Relaxed structures from a DFT study of the gas-phase addition MoOF4 + HI → Mo(OH)F4I

They can include metastable forms and fragments. Learned potentials proposed many of the starting structures.

A free molecule (4 F, 1 H, 1 I, 1 Mo and 1 O atoms, singlet), relaxed in ωB97X-D3(BJ):
8
pbc="F F F"
Mo 0.146 0.014 -0.333
F 1.135 -1.514 -0.143
F 1.659 0.838 -0.934
F -0.789 1.496 -0.859
F -0.356 -0.693 -1.958
I 0.943 1.074 1.979
O -1.217 -0.619 0.666
H -1.523 -0.596 1.582
